Relaxed structures: P63/mmc MnBi(10-11) on P63/mmc Ru(10-10)

2 cells of MnBi(10-11) on 5 of Ru(10-10), with [1-210] along [0001]; the film is strained by −0.3% and −4.3% in the plane and +2.5% along its normal. The learned potential PET-MAD placed the film on the substrate, for up to three pairs of terminations. DFT then relaxed up to 6 Å on each side of the interface, with the rest of the substrate held and the rest of the film rigid, and the same atoms of each slab alone.

The interface (16 Bi, 16 Mn and 50 Ru atoms), relaxed in r2SCAN+rVV10:
82
Lattice="0 4.2669 0 -13.4958 0 0 0 0 36" pbc="T T F"
Ru -10.796 3.196 6.564
Ru -8.097 3.196 6.564
Ru -5.397 3.196 6.564
Ru -2.698 3.196 6.564
Ru 0.001 3.196 6.564
Ru -12.144 1.063 7.226
Ru -9.445 1.063 7.226
Ru -6.746 1.063 7.226
Ru -4.047 1.063 7.226
Ru -1.348 1.063 7.226
Ru -12.147 3.199 8.75
Ru -9.448 3.199 8.75
Ru -6.749 3.199 8.75
Ru -4.05 3.199 8.75
Ru -1.35 3.199 8.75
Ru -10.797 1.065 9.519
Ru -8.098 1.065 9.519
Ru -5.399 1.065 9.519
Ru -2.699 1.065 9.519
Ru 0 1.065 9.519
Ru -10.797 3.2 11.104
Ru -8.098 3.2 11.104
Ru -5.399 3.2 11.104
Ru -2.7 3.2 11.104
Ru -0.001 3.2 11.104
Ru -12.149 1.071 11.875
Ru -9.447 1.073 11.861
Ru -6.748 1.072 11.857
Ru -4.053 1.07 11.864
Ru -1.35 1.069 11.88
Ru -12.154 3.208 13.444
Ru -9.437 3.218 13.412
Ru -6.753 3.209 13.409
Ru -4.061 3.21 13.42
Ru -1.353 3.202 13.454
Ru -10.787 1.077 14.197
Ru -8.102 1.083 14.207
Ru -5.404 1.079 14.202
Ru -2.715 1.072 14.219
Ru -0.006 1.073 14.245
Ru -10.789 3.226 15.673
Ru -8.098 3.221 15.663
Ru -5.409 3.214 15.666
Ru -2.72 3.21 15.694
Ru -0.003 3.198 15.761
Ru -12.143 1.07 16.51
Ru -1.359 1.054 16.521
Ru -9.464 1.132 16.588
Ru -6.754 1.067 16.62
Ru -4.057 1.091 16.587
Mn -11.446 3.184 18.027
Mn -1.96 3.125 18.058
Mn -5.01 3.31 18.054
Mn -8.421 3.409 18.06
Bi -13.452 0.772 18.971
Bi -3.418 1.008 19.449
Bi -6.773 1.521 19.378
Bi -10.013 1.211 19.489
Mn -12.4 2.604 20.828
Mn -5.636 3.948 21.037
Bi -8.063 0.032 22.447
Bi -1.273 2.211 22.355
Mn -3.131 0.032 22.582
Mn -9.925 2.223 22.603
Bi -11.768 0.163 22.895
Bi -4.971 2.077 22.969
Mn -0.754 0.049 24.236
Mn -7.502 2.182 24.236
Bi -3.218 0.049 25.584
Bi -9.966 2.182 25.584
Mn -11.808 0.049 25.853
Mn -5.06 2.182 25.853
Bi -6.903 0.049 26.122
Bi -0.155 2.182 26.122
Mn -9.367 0.049 27.469
Mn -2.619 2.182 27.469
Bi -11.831 0.049 28.816
Bi -5.083 2.182 28.816
Mn -6.925 0.049 29.086
Mn -0.177 2.182 29.086
Bi -2.02 0.049 29.355
Bi -8.768 2.182 29.355

The strained slab of P63/mmc MnBi(10-11) alone (16 Bi and 16 Mn atoms), relaxed in r2SCAN+rVV10:
32
Lattice="0 4.2669 0 -13.4958 0 0 0 0 25.6" pbc="T T F"
Mn -10.765 0.174 7.318
Mn -4.017 2.307 7.318
Bi -13.297 0.174 8.288
Bi -6.549 2.307 8.288
Mn -8.261 0.174 8.845
Mn -1.513 2.307 8.845
Bi -3.366 0.174 8.937
Bi -10.114 2.307 8.937
Mn -5.881 0.173 10.24
Mn -12.629 2.307 10.24
Bi -8.332 0.172 11.699
Bi -1.584 2.306 11.699
Mn -3.455 0.172 11.854
Mn -10.203 2.306 11.854
Bi -12.034 0.173 12.161
Bi -5.286 2.306 12.161
Mn -1.026 0.172 13.473
Mn -7.773 2.305 13.473
Bi -3.49 0.172 14.82
Bi -10.238 2.305 14.82
Mn -12.08 0.172 15.09
Mn -5.332 2.305 15.09
Bi -7.174 0.172 15.359
Bi -0.426 2.305 15.359
Mn -9.638 0.172 16.706
Mn -2.89 2.305 16.706
Bi -12.102 0.172 18.053
Bi -5.354 2.305 18.053
Mn -7.197 0.172 18.323
Mn -0.449 2.305 18.323
Bi -2.291 0.172 18.592
Bi -9.039 2.305 18.592

The interface (16 Bi, 16 Mn and 50 Ru atoms), relaxed in r2SCAN+rVV10:
82
Lattice="0 4.2669 0 -13.4958 0 0 0 0 38.4" pbc="T T F"
Ru -10.796 3.196 7.472
Ru -8.097 3.196 7.472
Ru -5.397 3.196 7.472
Ru -2.698 3.196 7.472
Ru 0.001 3.196 7.472
Ru -12.144 1.063 8.134
Ru -9.445 1.063 8.134
Ru -6.746 1.063 8.134
Ru -4.047 1.063 8.134
Ru -1.348 1.063 8.134
Ru -12.147 3.199 9.657
Ru -9.448 3.199 9.657
Ru -6.749 3.199 9.657
Ru -4.05 3.199 9.657
Ru -1.35 3.199 9.657
Ru -10.797 1.065 10.427
Ru -8.098 1.065 10.427
Ru -5.399 1.065 10.427
Ru -2.699 1.065 10.427
Ru 0 1.065 10.427
Ru -10.797 3.2 12.011
Ru -8.098 3.2 12.011
Ru -5.399 3.2 12.011
Ru -2.7 3.2 12.011
Ru -0.001 3.2 12.011
Ru -12.139 1.079 12.773
Ru -9.447 1.08 12.78
Ru -6.747 1.08 12.771
Ru -4.05 1.079 12.781
Ru -1.346 1.076 12.767
Ru -6.734 3.225 14.327
Ru -1.341 3.215 14.329
Ru -12.122 3.232 14.355
Ru -9.444 3.233 14.358
Ru -4.045 3.236 14.37
Ru -13.476 1.101 15.071
Ru -10.787 1.103 15.124
Ru -8.082 1.102 15.09
Ru -5.394 1.107 15.123
Ru -2.696 1.107 15.109
Ru -13.483 3.244 16.602
Ru -8.049 3.249 16.592
Ru -10.783 3.259 16.632
Ru -5.383 3.258 16.641
Ru -2.679 3.257 16.633
Ru -1.323 1.063 17.289
Ru -6.732 1.103 17.392
Ru -9.44 1.156 17.428
Ru -4.019 1.164 17.42
Ru -12.137 1.144 17.458
Mn -4.085 3.424 19.037
Bi -8.735 3.408 19.223
Bi -12.74 3.365 19.329
Mn -10.759 1.276 19.682
Bi -2.221 1.452 19.723
Bi -5.718 1.331 19.917
Mn -8.212 1.458 21.246
Mn -1.485 3.626 21.334
Bi -10.715 1.524 22.512
Bi -3.984 3.671 22.562
Mn -5.813 1.533 22.833
Mn -12.526 3.667 22.791
Bi -0.864 1.524 23.149
Bi -7.648 3.647 23.123
Mn -3.42 1.532 24.403
Mn -10.168 3.666 24.403
Bi -5.884 1.532 25.75
Bi -12.632 3.666 25.75
Mn -0.978 1.532 26.02
Mn -7.726 3.666 26.02
Bi -9.569 1.532 26.289
Bi -2.821 3.666 26.289
Mn -12.033 1.532 27.636
Mn -5.285 3.666 27.636
Bi -1.001 1.532 28.983
Bi -7.749 3.666 28.983
Mn -9.591 1.532 29.253
Mn -2.843 3.666 29.253
Bi -4.686 1.532 29.522
Bi -11.434 3.666 29.522
Mn -7.15 1.532 30.869
Mn -0.402 3.666 30.869

The strained slab of P63/mmc MnBi(10-11) alone (16 Bi and 16 Mn atoms), relaxed in r2SCAN+rVV10:
32
Lattice="0 4.2669 0 -13.4958 0 0 0 0 25.6" pbc="T T F"
Bi -2.017 1.886 7.072
Bi -8.765 4.02 7.072
Mn -10.602 1.886 7.47
Mn -3.855 4.019 7.47
Bi -5.605 1.886 7.562
Bi -12.353 4.019 7.562
Mn -8.086 1.887 8.876
Mn -1.338 4.02 8.876
Bi -10.547 1.887 10.312
Bi -3.8 4.021 10.312
Mn -5.652 1.887 10.479
Mn -12.399 4.02 10.479
Bi -0.759 1.887 10.786
Bi -7.507 4.02 10.786
Mn -3.231 1.888 12.127
Mn -9.979 4.021 12.127
Bi -5.695 1.888 13.473
Bi -12.443 4.021 13.473
Mn -0.79 1.888 13.743
Mn -7.538 4.021 13.743
Bi -9.38 1.888 14.012
Bi -2.632 4.021 14.012
Mn -11.844 1.888 15.359
Mn -5.096 4.021 15.359
Bi -0.812 1.888 16.706
Bi -7.56 4.021 16.706
Mn -9.403 1.888 16.976
Mn -2.655 4.021 16.976
Bi -4.497 1.888 17.245
Bi -11.245 4.021 17.245
Mn -6.961 1.888 18.592
Mn -0.213 4.021 18.592
